Relaxed structures: P41212 SiO2(100) on R-3m KNdTe2(10-14)

4 cells of SiO2(100) on 3 of KNdTe2(10-14), with [010] along [20-2-1]; the film is strained by +0.6% and −2.1% in the plane and −0.1% along its normal. The learned potential PET-MAD placed the film on the substrate, for up to three pairs of terminations. DFT then relaxed up to 6 Å on each side of the interface, with the rest of the substrate held and the rest of the film rigid, and the same atoms of each slab alone.

The strained slab of P41212 SiO2(100) alone (128 O and 64 Si atoms), relaxed in r2SCAN+rVV10:
192
Lattice="0 9.6962 0 -13.7868 0 0 0 0 32" pbc="T T F"
O -9.107 0.385 6.829
O -2.23 0.372 6.821
O -9.124 5.219 6.821
O -2.215 5.234 6.828
O -13.273 0.789 7.279
O -6.358 0.785 7.297
O -13.252 5.633 7.298
O -6.379 5.636 7.278
O -7.249 3.279 7.418
O -0.372 3.278 7.408
O -7.265 8.125 7.409
O -0.356 8.127 7.417
Si -12.981 2.289 7.566
Si -6.073 2.288 7.575
Si -7.861 4.832 7.576
Si -0.956 4.84 7.582
Si -12.966 7.137 7.575
Si -6.088 7.135 7.566
Si -7.849 9.688 7.582
Si -0.967 9.681 7.575
O -11.554 2.745 8.035
O -4.645 2.749 8.037
O -11.539 7.598 8.038
O -4.66 7.592 8.034
O -7.932 0.165 9.237
O -1.043 0.168 9.229
O -7.937 5.017 9.23
O -1.039 5.012 9.237
Si -4.08 7.856 9.55
Si -10.974 3.009 9.55
Si -4.075 3.01 9.556
Si -10.969 7.858 9.556
O -10.577 4.547 9.746
O -3.68 4.548 9.749
O -10.574 9.397 9.749
O -3.683 9.394 9.746
O -9.675 2.118 9.856
O -2.779 2.115 9.857
O -9.673 6.964 9.858
O -2.782 6.965 9.856
Si -9.243 0.571 10.078
Si -2.352 0.567 10.076
Si -9.245 5.416 10.076
Si -2.35 5.418 10.077
O -12.259 2.623 10.465
O -5.363 2.623 10.466
O -12.257 7.472 10.466
O -5.366 7.471 10.465
O -8.851 0.363 11.635
O -1.956 0.362 11.632
O -8.849 5.21 11.632
O -1.957 5.211 11.634
Si -12.73 2.408 12.001
Si -5.837 2.408 12.001
Si -12.73 7.256 12.001
Si -5.837 7.256 12.001
O -13.161 0.869 12.205
O -6.267 0.869 12.205
O -13.161 5.717 12.205
O -6.267 5.717 12.205
O -7.14 3.295 12.347
O -0.246 3.295 12.347
O -7.14 8.143 12.347
O -0.246 8.143 12.347
Si -7.574 4.833 12.546
Si -0.68 4.833 12.546
Si -7.574 9.681 12.546
Si -0.68 9.681 12.546
O -11.474 2.765 12.947
O -4.58 2.765 12.947
O -11.474 7.613 12.947
O -4.58 7.613 12.947
O -8.033 0.213 14.073
O -1.14 0.213 14.073
O -8.033 5.061 14.073
O -1.14 5.061 14.073
Si -11.024 2.995 14.477
Si -4.13 2.995 14.477
Si -11.024 7.843 14.477
Si -4.13 7.843 14.477
O -10.595 4.535 14.68
O -3.701 4.535 14.68
O -10.595 9.383 14.68
O -3.701 9.383 14.68
O -9.721 2.108 14.823
O -2.828 2.108 14.823
O -9.721 6.956 14.823
O -2.828 6.956 14.823
Si -9.288 0.57 15.021
Si -2.394 0.57 15.021
Si -9.288 5.418 15.021
Si -2.394 5.418 15.021
O -12.281 2.637 15.422
O -5.387 2.637 15.422
O -12.281 7.485 15.422
O -5.387 7.485 15.422
O -8.828 0.34 16.548
O -1.935 0.34 16.548
O -8.828 5.188 16.548
O -1.935 5.188 16.548
Si -12.73 2.408 16.952
Si -5.837 2.408 16.952
Si -12.73 7.256 16.952
Si -5.837 7.256 16.952
O -13.161 0.869 17.156
O -6.267 0.869 17.156
O -13.161 5.717 17.156
O -6.267 5.717 17.156
O -7.14 3.295 17.298
O -0.246 3.295 17.298
O -7.14 8.143 17.298
O -0.246 8.143 17.298
Si -7.574 4.833 17.497
Si -0.68 4.833 17.497
Si -7.574 9.681 17.497
Si -0.68 9.681 17.497
O -11.474 2.765 17.898
O -4.58 2.765 17.898
O -11.474 7.613 17.898
O -4.58 7.613 17.898
O -8.033 0.213 19.023
O -1.14 0.213 19.023
O -8.033 5.061 19.023
O -1.14 5.061 19.023
Si -11.024 2.995 19.428
Si -4.13 2.995 19.428
Si -11.024 7.843 19.428
Si -4.13 7.843 19.428
O -10.595 4.535 19.631
O -3.701 4.535 19.631
O -10.595 9.383 19.631
O -3.701 9.383 19.631
O -9.721 2.108 19.774
O -2.828 2.108 19.774
O -9.721 6.956 19.774
O -2.828 6.956 19.774
Si -9.288 0.57 19.972
Si -2.394 0.57 19.972
Si -9.288 5.418 19.972
Si -2.394 5.418 19.972
O -12.281 2.637 20.373
O -5.387 2.637 20.373
O -12.281 7.485 20.373
O -5.387 7.485 20.373
O -8.819 0.343 21.51
O -1.925 0.343 21.51
O -8.819 5.191 21.51
O -1.925 5.191 21.51
Si -12.691 2.405 21.916
Si -5.797 2.405 21.916
Si -12.691 7.254 21.916
Si -5.797 7.254 21.916
O -13.128 0.857 22.107
O -6.234 0.857 22.107
O -13.128 5.705 22.107
O -6.234 5.705 22.107
O -7.131 3.273 22.25
O -0.237 3.273 22.25
O -7.131 8.121 22.25
O -0.237 8.121 22.25
Si -7.528 4.814 22.421
Si -0.635 4.814 22.421
Si -7.528 9.662 22.421
Si -0.635 9.662 22.421
O -11.405 2.777 22.805
O -4.511 2.777 22.805
O -11.405 7.625 22.805
O -4.511 7.625 22.805
O -8.099 0.266 23.936
O -1.206 0.266 23.936
O -8.099 5.114 23.936
O -1.206 5.114 23.936
Si -9.536 0.74 24.367
Si -2.642 0.74 24.367
Si -11.3 3.023 24.45
Si -4.407 3.023 24.45
Si -9.536 5.588 24.367
Si -2.642 5.588 24.367
Si -11.3 7.871 24.45
Si -4.407 7.871 24.45
O -10.716 4.596 24.543
O -3.823 4.596 24.543
O -10.716 9.444 24.543
O -3.823 9.444 24.543
O -9.8 2.234 24.733
O -2.907 2.234 24.733
O -9.8 7.082 24.733
O -2.907 7.082 24.733
O -12.528 2.67 25.273
O -5.635 2.67 25.273
O -12.528 7.518 25.273
O -5.635 7.518 25.273

The interface (21 K, 21 Nd, 128 O, 64 Si and 42 Te atoms), relaxed in r2SCAN+rVV10:
276
Lattice="0 9.6962 0 -13.7868 0 0 0 0 57.6" pbc="T T F"
Te -11.484 8.787 7.012
Te -6.888 8.787 7.012
Te -2.292 8.787 7.012
K -13.781 6.153 7.181
K -9.186 6.153 7.181
K -4.59 6.153 7.181
Te -11.488 3.461 7.339
Te -6.892 3.461 7.339
Te -2.297 3.461 7.339
Nd -13.784 1.187 7.422
Nd -9.188 1.187 7.422
Nd -4.592 1.187 7.422
Te -9.192 1.319 10.553
Te -4.596 1.319 10.553
Te -0.001 1.319 10.553
Nd -11.489 3.588 10.574
Nd -6.894 3.588 10.574
Nd -2.298 3.588 10.574
K -11.489 8.402 10.564
K -6.893 8.402 10.564
K -2.298 8.402 10.564
Te -9.196 5.808 10.706
Te -4.6 5.808 10.706
Te -0.004 5.808 10.706
Te -11.489 3.623 13.83
Te -6.893 3.623 13.83
Te -2.298 3.623 13.83
K -9.191 0.984 13.971
K -4.596 0.984 13.971
K 0 0.984 13.971
Nd -9.191 5.832 13.971
Nd -4.596 5.832 13.971
Nd 0 5.832 13.971
Te -11.489 8.041 14.112
Te -6.893 8.041 14.112
Te -2.298 8.041 14.112
Te -9.191 5.801 17.161
Te -4.596 5.801 17.161
Te 0 5.801 17.161
K -11.489 3.162 17.302
K -6.893 3.162 17.302
K -2.298 3.162 17.302
Nd -11.489 8.01 17.302
Nd -6.893 8.01 17.302
Nd -2.298 8.01 17.302
Te -9.191 0.523 17.443
Te -4.596 0.523 17.443
Te 0 0.523 17.443
Te -11.489 7.979 20.492
Te -6.893 7.979 20.492
Te -2.298 7.979 20.492
Nd -9.191 0.492 20.633
Nd -4.596 0.492 20.633
Nd 0 0.492 20.633
K -9.191 5.34 20.633
K -4.596 5.34 20.633
K 0 5.34 20.633
Te -11.489 2.701 20.774
Te -6.893 2.701 20.774
Te -2.298 2.701 20.774
Te -13.768 0.48 23.836
Te -9.134 0.5 23.804
Te -4.534 0.474 23.849
K -11.43 7.545 23.844
Nd -11.457 2.677 23.917
K -2.21 7.535 23.891
Nd -6.857 2.671 24.017
Nd -2.218 2.712 23.999
K -6.898 7.586 23.951
Te -9.094 4.897 24.098
Te -13.756 4.887 24.181
Te -4.53 4.977 24.412
Te -11.325 2.454 27.007
Te -11.366 6.963 27.056
Te -2.037 2.522 27.243
Te -6.885 2.681 27.204
Nd -9.319 4.712 27.232
K -4.544 0.119 27.391
Nd -13.42 4.755 27.546
K -13.625 9.501 27.496
Nd -4.324 4.456 27.605
K -9.845 9.617 28.726
Te -1.845 6.605 29.248
O -12.449 4.396 29.514
O -5.187 8.818 29.477
O -5.01 4.279 29.649
O -12.292 9.399 29.608
Te -8.795 6.563 29.824
Si -12.566 4.133 31.045
Si -5.431 8.653 30.983
Si -12.47 8.813 31.024
Si -5.339 4.018 31.152
O -12.867 2.5 31.32
O -12.979 7.29 31.267
O -5.677 2.391 31.416
Si -0.547 6.403 31.384
O -6.768 9.625 31.539
Si -7.183 6.273 31.628
O -5.838 7.193 31.574
O -0.063 4.878 31.715
O -6.652 4.731 31.756
O -11.241 4.393 31.943
O -13.699 9.68 31.88
Si -6.758 1.421 31.966
Si -0.041 1.521 32.033
O -11.158 9.068 31.98
O -4.248 9.242 31.987
O -4.048 4.338 32.079
O -1.298 6.854 32.756
O -7.847 1.912 32.971
O -1.123 2.07 33.004
O -7.848 6.589 33.093
Si -10.817 4.63 33.47
Si -10.744 9.387 33.488
Si -3.906 9.521 33.522
O -10.343 1.267 33.626
Si -3.877 4.709 33.626
O -3.568 1.412 33.728
O -9.51 3.731 33.836
O -10.416 6.163 33.755
O -3.606 6.273 33.882
O -9.43 8.565 33.923
Si -9.092 2.199 34.011
Si -9.056 6.994 34.048
Si -2.239 7.134 34.015
O -2.613 8.708 34.038
Si -2.287 2.296 34.133
O -2.604 3.863 34.179
O -12.054 4.188 34.42
O -5.194 4.224 34.423
O -12.026 9.108 34.438
O -5.201 9.16 34.426
O -8.56 1.914 35.501
O -1.607 6.778 35.457
O -1.703 1.865 35.555
O -8.607 6.75 35.581
Si -12.493 3.98 35.956
Si -5.599 3.98 35.956
Si -12.493 8.828 35.956
Si -5.599 8.828 35.956
O -12.923 2.44 36.159
O -6.03 2.44 36.159
O -12.923 7.288 36.159
O -6.03 7.288 36.159
O -6.902 0.018 36.301
O -0.009 0.018 36.301
O -6.902 4.866 36.301
O -0.009 4.866 36.301
Si -7.337 1.556 36.5
Si -0.443 1.556 36.5
Si -7.337 6.404 36.5
Si -0.443 6.404 36.5
O -11.236 4.337 36.902
O -4.343 4.337 36.902
O -11.236 9.185 36.902
O -4.343 9.185 36.902
O -7.796 1.784 38.027
O -0.903 1.784 38.027
O -7.796 6.632 38.027
O -0.903 6.632 38.027
Si -10.786 4.566 38.431
Si -3.893 4.566 38.431
Si -10.786 9.414 38.431
Si -3.893 9.414 38.431
O -10.357 1.258 38.635
O -3.464 1.258 38.635
O -10.357 6.106 38.635
O -3.464 6.106 38.635
O -9.483 3.68 38.777
O -2.59 3.68 38.777
O -9.483 8.528 38.777
O -2.59 8.528 38.777
Si -9.05 2.141 38.975
Si -2.157 2.141 38.975
Si -9.05 6.989 38.975
Si -2.157 6.989 38.975
O -12.043 4.208 39.376
O -5.15 4.208 39.376
O -12.043 9.057 39.376
O -5.15 9.057 39.376
O -8.591 1.911 40.502
O -1.698 1.911 40.502
O -8.591 6.76 40.502
O -1.698 6.76 40.502
Si -12.493 3.98 40.907
Si -5.599 3.98 40.907
Si -12.493 8.828 40.907
Si -5.599 8.828 40.907
O -12.923 2.44 41.11
O -6.03 2.44 41.11
O -12.923 7.288 41.11
O -6.03 7.288 41.11
O -6.902 0.018 41.252
O -0.009 0.018 41.252
O -6.902 4.866 41.252
O -0.009 4.866 41.252
Si -7.337 1.556 41.451
Si -0.443 1.556 41.451
Si -7.337 6.404 41.451
Si -0.443 6.404 41.451
O -11.236 4.337 41.853
O -4.343 4.337 41.853
O -11.236 9.185 41.853
O -4.343 9.185 41.853
O -7.796 1.784 42.978
O -0.903 1.784 42.978
O -7.796 6.632 42.978
O -0.903 6.632 42.978
Si -10.786 4.566 43.382
Si -3.893 4.566 43.382
Si -10.786 9.414 43.382
Si -3.893 9.414 43.382
O -10.357 1.258 43.586
O -3.464 1.258 43.586
O -10.357 6.106 43.586
O -3.464 6.106 43.586
O -9.483 3.68 43.728
O -2.59 3.68 43.728
O -9.483 8.528 43.728
O -2.59 8.528 43.728
Si -9.05 2.141 43.926
Si -2.157 2.141 43.926
Si -9.05 6.989 43.926
Si -2.157 6.989 43.926
O -12.043 4.208 44.327
O -5.15 4.208 44.327
O -12.043 9.057 44.327
O -5.15 9.057 44.327
O -8.64 1.89 45.473
O -1.746 1.89 45.473
O -8.64 6.738 45.473
O -1.746 6.738 45.473
Si -12.605 3.902 45.794
Si -5.712 3.902 45.794
Si -12.605 8.75 45.794
Si -5.712 8.75 45.794
O -12.947 2.343 45.929
O -6.054 2.343 45.929
O -12.947 7.191 45.929
O -6.054 7.191 45.929
O -7.018 4.779 46.109
O -0.124 4.779 46.109
O -7.018 9.627 46.109
O -0.124 9.627 46.109
Si -7.359 1.493 46.387
Si -0.465 1.493 46.387
Si -7.359 6.341 46.387
Si -0.465 6.341 46.387
O -11.445 4.267 46.888
O -4.551 4.267 46.888
O -11.445 9.115 46.888
O -4.551 9.115 46.888
O -7.679 1.729 47.928
O -0.786 1.729 47.928
Si -10.319 4.726 47.871
Si -3.425 4.726 47.871
O -7.679 6.577 47.928
O -0.786 6.577 47.928
Si -10.319 9.574 47.871
Si -3.425 9.574 47.871
O -10.249 1.385 48.244
O -3.356 1.385 48.244
O -10.249 6.233 48.244
O -3.356 6.233 48.244
O -9.247 3.727 48.355
O -2.354 3.727 48.355
O -9.247 8.575 48.355
O -2.354 8.575 48.355
Si -8.883 2.185 48.968
Si -1.99 2.185 48.968
Si -8.883 7.033 48.968
Si -1.99 7.033 48.968
O -8.757 2.053 50.468
O -1.864 2.053 50.468
O -8.757 6.901 50.468
O -1.864 6.901 50.468

The strained slab of P41212 SiO2(100) alone (128 O and 64 Si atoms), relaxed in r2SCAN+rVV10:
192
Lattice="0 9.6962 0 -13.7868 0 0 0 0 34.56" pbc="T T F"
O -4.92 4.257 6.736
O -5.334 9.252 6.84
O -12.071 3.464 6.993
O -13.543 0.692 8.035
Si -5.219 4.024 8.193
Si -5.38 8.939 8.313
Si -12.327 3.868 8.426
O -13.607 5.045 8.648
O -13.25 7.734 8.573
O -5.658 2.476 8.742
O -5.753 7.36 8.813
O -6.628 4.796 8.859
Si -12.843 9.261 8.984
Si -0.154 6.45 9.142
O -6.677 0.011 9.188
Si -6.74 1.557 9.339
O -11.136 4.612 9.318
Si -6.758 6.285 9.264
O -11.25 9.229 9.299
O -4.126 9.289 9.341
Si -0.129 1.564 9.417
O -4.112 4.457 9.354
O -12.897 2.775 9.55
O -1.577 2.023 9.939
O -13.557 0.213 10.329
O -7.855 2.115 10.288
O -7.884 6.615 10.3
O -1.155 6.702 10.311
Si -10.673 9.491 10.8
Si -10.769 4.733 10.854
Si -3.877 4.7 10.899
Si -3.875 9.537 10.89
O -10.299 1.354 11.004
O -10.373 6.282 11.142
O -9.299 8.662 11.051
O -3.58 6.274 11.19
O -3.657 1.397 11.298
O -9.489 3.84 11.305
Si -9.056 2.301 11.377
Si -2.297 2.277 11.366
Si -9.02 7.109 11.36
O -2.56 8.7 11.361
O -2.627 3.854 11.475
Si -2.252 7.133 11.455
O -5.198 4.292 11.749
O -12.028 4.341 11.783
O -11.779 8.973 11.84
O -5.159 9.053 11.751
O -1.523 1.908 12.738
O -8.499 1.949 12.845
O -1.629 6.798 12.888
O -8.484 6.859 12.853
Si -12.437 4.011 13.296
Si -5.543 4.011 13.296
Si -12.437 8.859 13.296
Si -5.543 8.859 13.296
O -12.867 2.471 13.499
O -5.974 2.471 13.499
O -12.867 7.319 13.499
O -5.974 7.319 13.499
O -13.739 0.049 13.641
O -6.846 0.049 13.641
O -13.739 4.897 13.641
O -6.846 4.897 13.641
Si -7.28 1.587 13.84
Si -0.387 1.587 13.84
Si -7.28 6.435 13.84
Si -0.387 6.435 13.84
O -11.18 4.367 14.242
O -4.287 4.367 14.242
O -11.18 9.216 14.242
O -4.287 9.216 14.242
O -7.74 1.815 15.367
O -0.846 1.815 15.367
O -7.74 6.663 15.367
O -0.846 6.663 15.367
Si -10.73 4.597 15.772
Si -3.837 4.597 15.772
Si -10.73 9.445 15.772
Si -3.837 9.445 15.772
O -10.301 1.289 15.975
O -3.408 1.289 15.975
O -10.301 6.137 15.975
O -3.408 6.137 15.975
O -9.427 3.711 16.118
O -2.534 3.711 16.118
O -9.427 8.559 16.118
O -2.534 8.559 16.118
Si -8.994 2.172 16.316
Si -2.101 2.172 16.316
Si -8.994 7.02 16.316
Si -2.101 7.02 16.316
O -11.987 4.239 16.717
O -5.094 4.239 16.717
O -11.987 9.088 16.717
O -5.094 9.088 16.717
O -8.535 1.942 17.843
O -1.641 1.942 17.843
O -8.535 6.79 17.843
O -1.641 6.79 17.843
Si -12.437 4.011 18.247
Si -5.543 4.011 18.247
Si -12.437 8.859 18.247
Si -5.543 8.859 18.247
O -12.867 2.471 18.45
O -5.974 2.471 18.45
O -12.867 7.319 18.45
O -5.974 7.319 18.45
O -13.739 0.049 18.592
O -6.846 0.049 18.592
O -13.739 4.897 18.592
O -6.846 4.897 18.592
Si -7.28 1.587 18.791
Si -0.387 1.587 18.791
Si -7.28 6.435 18.791
Si -0.387 6.435 18.791
O -11.18 4.367 19.193
O -4.287 4.367 19.193
O -11.18 9.216 19.193
O -4.287 9.216 19.193
O -7.74 1.815 20.318
O -0.846 1.815 20.318
O -7.74 6.663 20.318
O -0.846 6.663 20.318
Si -10.73 4.597 20.723
Si -3.837 4.597 20.723
Si -10.73 9.445 20.723
Si -3.837 9.445 20.723
O -10.301 1.289 20.926
O -3.408 1.289 20.926
O -10.301 6.137 20.926
O -3.408 6.137 20.926
O -9.427 3.711 21.069
O -2.534 3.711 21.069
O -9.427 8.559 21.069
O -2.534 8.559 21.069
Si -8.994 2.172 21.267
Si -2.101 2.172 21.267
Si -8.994 7.02 21.267
Si -2.101 7.02 21.267
O -11.987 4.239 21.667
O -5.094 4.239 21.667
O -11.987 9.088 21.667
O -5.094 9.088 21.667
O -8.583 1.921 22.813
O -1.69 1.921 22.813
O -8.583 6.769 22.813
O -1.69 6.769 22.813
Si -12.549 3.933 23.134
Si -5.655 3.933 23.134
Si -12.549 8.781 23.134
Si -5.655 8.781 23.134
O -12.891 2.374 23.269
O -5.997 2.374 23.269
O -12.891 7.222 23.269
O -5.997 7.222 23.269
O -6.961 4.81 23.449
O -0.068 4.81 23.449
O -6.961 9.658 23.449
O -0.068 9.658 23.449
Si -7.303 1.524 23.727
Si -0.409 1.524 23.727
Si -7.303 6.372 23.727
Si -0.409 6.372 23.727
O -11.388 4.298 24.228
O -4.495 4.298 24.228
O -11.388 9.146 24.228
O -4.495 9.146 24.228
Si -10.262 4.756 25.212
Si -3.369 4.756 25.212
Si -10.262 9.604 25.212
Si -3.369 9.604 25.212
O -7.623 1.76 25.268
O -0.73 1.76 25.268
O -7.623 6.608 25.268
O -0.73 6.608 25.268
O -10.193 1.416 25.584
O -3.299 1.416 25.584
O -10.193 6.264 25.584
O -3.299 6.264 25.584
O -9.191 3.758 25.695
O -2.298 3.758 25.695
O -9.191 8.606 25.695
O -2.298 8.606 25.695
Si -8.827 2.216 26.308
Si -1.933 2.216 26.308
Si -8.827 7.064 26.308
Si -1.933 7.064 26.308
O -8.701 2.084 27.808
O -1.808 2.084 27.808
O -8.701 6.932 27.808
O -1.808 6.932 27.808
